Relaxed structures from a DFT study of the fcc Al(111) / 4 atomic planes of hcp Ru(0001) / fcc Al(111) junction

They can include metastable forms and reference structures, such as a clean host or a free molecule. Learned potentials proposed many of the starting structures, and made any amorphous part.

The stack (Al40Ru16), relaxed in r2SCAN under constraints:
56
Lattice="5.569 0 0 -2.7845 4.8229 0 0 0 42" pbc="T T F"
Al 0 1.608 6.5
Al 2.784 1.608 6.5
Al -1.392 4.019 6.5
Al 1.392 4.019 6.5
Al 1.392 0.804 8.832
Al 4.177 0.804 8.832
Al 0 3.215 8.832
Al 2.784 3.215 8.832
Al 0 0.015 11.189
Al 2.784 0.015 11.189
Al -1.392 2.426 11.189
Al 1.392 2.426 11.189
Al 0.002 1.635 13.533
Al 2.787 1.635 13.533
Al -1.39 4.047 13.533
Al 1.394 4.047 13.533
Al 1.394 0.84 15.886
Al 4.179 0.84 15.886
Al 0.002 3.251 15.886
Al 2.787 3.251 15.886
Ru 0.006 0.041 17.907
Ru 2.79 0.041 17.907
Ru -1.387 2.453 17.907
Ru 1.398 2.453 17.907
Ru 1.396 0.844 19.995
Ru 4.18 0.844 19.995
Ru 0.004 3.256 19.995
Ru 2.788 3.256 19.995
Ru 0.007 0.039 22.054
Ru 2.791 0.039 22.054
Ru -1.385 2.45 22.054
Ru 1.399 2.45 22.054
Ru 1.397 0.842 24.142
Ru 4.181 0.842 24.142
Ru 0.005 3.253 24.142
Ru 2.789 3.253 24.142
Al 0.008 0.043 26.163
Al 2.793 0.043 26.163
Al -1.384 2.455 26.163
Al 1.4 2.455 26.163
Al 0.008 1.661 28.516
Al 2.793 1.661 28.516
Al -1.384 4.072 28.516
Al 1.401 4.072 28.516
Al 1.403 0.871 30.86
Al 4.187 0.871 30.86
Al 0.011 3.283 30.86
Al 2.795 3.283 30.86
Al 0.011 0.085 33.217
Al 2.795 0.085 33.217
Al -1.381 2.496 33.217
Al 1.403 2.496 33.217
Al 0.011 1.692 35.549
Al 2.795 1.692 35.549
Al -1.381 4.104 35.549
Al 1.403 4.104 35.549

The stack (Al40Ru16), relaxed in r2SCAN under constraints:
56
Lattice="5.569 0 0 -2.7845 4.8229 0 0 0 42" pbc="T T F"
Al 0 1.608 6.5
Al 2.784 1.608 6.5
Al -1.392 4.019 6.5
Al 1.392 4.019 6.5
Al 1.392 0.804 8.832
Al 4.177 0.804 8.832
Al 0 3.215 8.832
Al 2.784 3.215 8.832
Al -0.001 0.02 11.19
Al 2.784 0.02 11.19
Al -1.393 2.431 11.19
Al 1.391 2.431 11.19
Al 0.003 1.643 13.532
Al 2.788 1.643 13.532
Al -1.389 4.054 13.532
Al 1.395 4.054 13.532
Al 1.397 0.852 15.883
Al 4.181 0.852 15.883
Al 0.004 3.263 15.883
Al 2.789 3.263 15.883
Ru 0.009 0.055 17.915
Ru 2.794 0.055 17.915
Ru -1.383 2.466 17.915
Ru 1.401 2.466 17.915
Ru 0.01 1.662 20.011
Ru 2.795 1.662 20.011
Ru -1.382 4.074 20.011
Ru 1.402 4.074 20.011
Ru 0.007 0.056 22.066
Ru 2.791 0.056 22.066
Ru -1.385 2.467 22.066
Ru 1.399 2.467 22.066
Ru 0.008 1.665 24.155
Ru 2.792 1.665 24.155
Ru -1.384 4.076 24.155
Ru 1.4 4.076 24.155
Al 0.004 0.051 26.176
Al 2.789 0.051 26.176
Al -1.388 2.463 26.176
Al 1.396 2.463 26.176
Al 1.396 0.844 28.528
Al 4.18 0.844 28.528
Al 0.004 3.256 28.528
Al 2.788 3.256 28.528
Al 0.001 1.633 30.871
Al 2.785 1.633 30.871
Al -1.391 4.044 30.871
Al 1.393 4.044 30.871
Al 0 0.006 33.229
Al 2.785 0.006 33.229
Al -1.392 2.417 33.229
Al 1.393 2.417 33.229
Al 1.393 0.81 35.56
Al 4.177 0.81 35.56
Al 0 3.221 35.56
Al 2.785 3.221 35.56

The stack (Al40Ru16), relaxed in r2SCAN under constraints:
56
Lattice="5.569 0 0 -2.7845 4.8229 0 0 0 42" pbc="T T F"
Al 0 1.608 6.5
Al 2.784 1.608 6.5
Al -1.392 4.019 6.5
Al 1.392 4.019 6.5
Al 1.392 0.804 8.832
Al 4.177 0.804 8.832
Al 0 3.215 8.832
Al 2.784 3.215 8.832
Al 0.001 0.023 11.189
Al 2.785 0.023 11.189
Al -1.391 2.434 11.189
Al 1.393 2.434 11.189
Al 0.004 1.648 13.532
Al 2.788 1.648 13.532
Al -1.389 4.059 13.532
Al 1.396 4.059 13.532
Al 1.396 0.856 15.885
Al 4.181 0.856 15.885
Al 0.004 3.268 15.885
Al 2.788 3.268 15.885
Ru 0.008 0.058 17.905
Ru 2.792 0.058 17.905
Ru -1.385 2.47 17.905
Ru 1.4 2.47 17.905
Ru 1.399 0.862 19.994
Ru 4.183 0.862 19.994
Ru 0.007 3.273 19.994
Ru 2.791 3.273 19.994
Ru 0.01 0.056 22.049
Ru 2.794 0.056 22.049
Ru -1.382 2.468 22.049
Ru 1.402 2.468 22.049
Ru 1.401 0.86 24.145
Ru 4.185 0.86 24.145
Ru 0.009 3.271 24.145
Ru 2.793 3.271 24.145
Al 0.004 1.657 26.177
Al 2.789 1.657 26.177
Al -1.388 4.069 26.177
Al 1.396 4.069 26.177
Al 0.003 0.037 28.528
Al 2.787 0.037 28.528
Al -1.39 2.448 28.528
Al 1.395 2.448 28.528
Al 1.391 0.824 30.871
Al 4.175 0.824 30.871
Al -0.001 3.236 30.871
Al 2.783 3.236 30.871
Al -0.001 1.607 33.228
Al 2.784 1.607 33.228
Al -1.393 4.019 33.228
Al 1.392 4.019 33.228
Al 2.784 0 35.56
Al 5.568 0 35.56
Al 1.392 2.411 35.56
Al 4.176 2.411 35.56

The stack (Al40Ru16), relaxed in r2SCAN under constraints:
56
Lattice="5.569 0 0 -2.7845 4.8229 0 0 0 42" pbc="T T F"
Al 0 1.608 6.5
Al 2.784 1.608 6.5
Al -1.392 4.019 6.5
Al 1.392 4.019 6.5
Al 1.392 0.804 8.832
Al 4.177 0.804 8.832
Al 0 3.215 8.832
Al 2.784 3.215 8.832
Al 1.389 2.411 11.181
Al 4.173 2.411 11.181
Al -0.004 4.822 11.181
Al 2.781 4.822 11.181
Al -0.007 1.603 13.531
Al 2.777 1.603 13.531
Al -1.399 4.014 13.531
Al 1.385 4.014 13.531
Al 1.372 0.785 15.887
Al 4.156 0.785 15.887
Al -0.02 3.197 15.887
Al 2.764 3.197 15.887
Ru -0.026 1.581 17.899
Ru 2.758 1.581 17.899
Ru -1.419 3.992 17.899
Ru 1.366 3.992 17.899
Ru 1.369 0.779 19.991
Ru 4.153 0.779 19.991
Ru -0.024 3.191 19.991
Ru 2.761 3.191 19.991
Ru -0.027 1.585 22.052
Ru 2.758 1.585 22.052
Ru -1.419 3.996 22.052
Ru 1.366 3.996 22.052
Ru 1.368 0.782 24.139
Ru 4.153 0.782 24.139
Ru -0.024 3.193 24.139
Ru 2.76 3.193 24.139
Al -0.028 1.58 26.16
Al 2.757 1.58 26.16
Al -1.42 3.992 26.16
Al 1.365 3.992 26.16
Al 1.365 2.375 28.513
Al 4.15 2.375 28.513
Al -0.027 4.787 28.513
Al 2.758 4.787 28.513
Al 1.363 0.753 30.857
Al 4.148 0.753 30.857
Al -0.029 3.165 30.857
Al 2.756 3.165 30.857
Al -0.028 1.54 33.215
Al 2.756 1.54 33.215
Al -1.42 3.951 33.215
Al 1.364 3.951 33.215
Al 1.364 2.344 35.547
Al 4.149 2.344 35.547
Al -0.028 4.755 35.547
Al 2.756 4.755 35.547

The stack (Al40Ru16), relaxed in r2SCAN under constraints:
56
Lattice="5.569 0 0 -2.7845 4.8229 0 0 0 42" pbc="T T F"
Al 0 1.608 6.5
Al 2.784 1.608 6.5
Al -1.392 4.019 6.5
Al 1.392 4.019 6.5
Al 1.392 0.804 8.832
Al 4.177 0.804 8.832
Al 0 3.215 8.832
Al 2.784 3.215 8.832
Al -0.003 0.019 11.19
Al 2.782 0.019 11.19
Al -1.395 2.43 11.19
Al 1.39 2.43 11.19
Al -0.002 1.641 13.534
Al 2.783 1.641 13.534
Al -1.394 4.052 13.534
Al 1.39 4.052 13.534
Al 1.389 0.847 15.888
Al 4.173 0.847 15.888
Al -0.004 3.259 15.888
Al 2.781 3.259 15.888
Ru 0 0.049 17.909
Ru 2.784 0.049 17.909
Ru -1.392 2.46 17.909
Ru 1.392 2.46 17.909
Ru 1.39 0.852 19.995
Ru 4.174 0.852 19.995
Ru -0.003 3.263 19.995
Ru 2.782 3.263 19.995
Ru 0 0.046 22.056
Ru 2.785 0.046 22.056
Ru -1.392 2.458 22.056
Ru 1.393 2.458 22.056
Ru 1.39 0.848 24.149
Ru 4.174 0.848 24.149
Ru -0.002 3.26 24.149
Ru 2.782 3.26 24.149
Al 0.004 0.052 26.16
Al 2.789 0.052 26.16
Al -1.388 2.464 26.16
Al 1.397 2.464 26.16
Al 1.413 0.869 28.517
Al 4.198 0.869 28.517
Al 0.021 3.28 28.517
Al 2.805 3.28 28.517
Al 0.025 1.678 30.866
Al 2.81 1.678 30.866
Al -1.367 4.089 30.866
Al 1.417 4.089 30.866
Al 0.03 0.072 33.216
Al 2.814 0.072 33.216
Al -1.363 2.483 33.216
Al 1.422 2.483 33.216
Al 1.422 0.876 35.548
Al 4.206 0.876 35.548
Al 0.03 3.287 35.548
Al 2.814 3.287 35.548

The stack (Al40Ru16), relaxed in r2SCAN under constraints:
56
Lattice="5.569 0 0 -2.7845 4.8229 0 0 0 42" pbc="T T F"
Al 0 1.608 6.5
Al 2.784 1.608 6.5
Al -1.392 4.019 6.5
Al 1.392 4.019 6.5
Al 1.392 0.804 8.832
Al 4.177 0.804 8.832
Al 0 3.215 8.832
Al 2.784 3.215 8.832
Al -0.002 0.017 11.19
Al 2.783 0.017 11.19
Al -1.394 2.429 11.19
Al 1.39 2.429 11.19
Al 0.001 1.639 13.532
Al 2.786 1.639 13.532
Al -1.391 4.051 13.532
Al 1.393 4.051 13.532
Al 1.394 0.846 15.882
Al 4.179 0.846 15.882
Al 0.002 3.258 15.882
Al 2.787 3.258 15.882
Ru 0.007 0.048 17.914
Ru 2.791 0.048 17.914
Ru -1.386 2.46 17.914
Ru 1.399 2.46 17.914
Ru 0.007 1.656 20.011
Ru 2.791 1.656 20.011
Ru -1.386 4.068 20.011
Ru 1.399 4.068 20.011
Ru 0.004 0.05 22.061
Ru 2.788 0.05 22.061
Ru -1.389 2.461 22.061
Ru 1.396 2.461 22.061
Ru 0.004 1.657 24.158
Ru 2.788 1.657 24.158
Ru -1.389 4.069 24.158
Ru 1.396 4.069 24.158
Al 1.4 0.86 26.19
Al 4.185 0.86 26.19
Al 0.008 3.271 26.19
Al 2.793 3.271 26.19
Al 0.009 0.068 28.54
Al 2.794 0.068 28.54
Al -1.383 2.479 28.54
Al 1.401 2.479 28.54
Al 0.013 1.691 30.882
Al 2.797 1.691 30.882
Al -1.38 4.102 30.882
Al 1.405 4.102 30.882
Al 1.404 0.906 33.24
Al 4.188 0.906 33.24
Al 0.011 3.317 33.24
Al 2.796 3.317 33.24
Al 0.011 0.102 35.572
Al 2.796 0.102 35.572
Al -1.381 2.513 35.572
Al 1.404 2.513 35.572

One of the parted halves (Al20Ru16), relaxed in r2SCAN with the first 8 atoms held:
36
Lattice="5.569 0 0 -2.7845 4.8229 0 0 0 42" pbc="T T F"
Al 0 1.608 6.5
Al 2.784 1.608 6.5
Al -1.392 4.019 6.5
Al 1.392 4.019 6.5
Al 1.392 0.804 8.832
Al 4.177 0.804 8.832
Al 0 3.215 8.832
Al 2.784 3.215 8.832
Al 0 0.024 11.189
Al 2.785 0.024 11.189
Al -1.392 2.435 11.189
Al 1.393 2.435 11.189
Al 0.002 1.649 13.53
Al 2.787 1.649 13.53
Al -1.39 4.061 13.53
Al 1.395 4.061 13.53
Al 1.395 0.861 15.885
Al 4.179 0.861 15.885
Al 0.003 3.273 15.885
Al 2.787 3.273 15.885
Ru 0.005 0.064 17.896
Ru 2.789 0.064 17.896
Ru -1.387 2.475 17.896
Ru 1.397 2.476 17.896
Ru 1.395 0.869 19.988
Ru 4.179 0.869 19.988
Ru 0.002 3.281 19.988
Ru 2.787 3.281 19.988
Ru 0.001 0.067 22.07
Ru 2.786 0.068 22.07
Ru -1.391 2.479 22.07
Ru 1.393 2.479 22.07
Ru 1.392 0.873 24.076
Ru 4.177 0.873 24.076
Ru 0 3.283 24.076
Ru 2.784 3.283 24.076

One of the parted halves (Al20), relaxed in r2SCAN with the first 8 atoms held:
20
Lattice="5.569 0 0 -2.7845 4.8229 0 0 0 42" pbc="T T F"
Al 0.011 0.085 33.217
Al 2.795 0.085 33.217
Al -1.381 2.496 33.217
Al 1.403 2.496 33.217
Al 0.011 1.692 35.549
Al 2.795 1.692 35.549
Al -1.381 4.104 35.549
Al 1.403 4.104 35.549
Al -0.02 0.102 26.149
Al 2.765 0.102 26.148
Al -1.412 2.514 26.149
Al 1.373 2.514 26.149
Al -0.013 1.704 28.511
Al 2.772 1.704 28.512
Al -1.405 4.116 28.511
Al 1.38 4.115 28.511
Al 1.391 0.895 30.865
Al 4.176 0.895 30.864
Al -0.001 3.306 30.864
Al 2.783 3.306 30.864
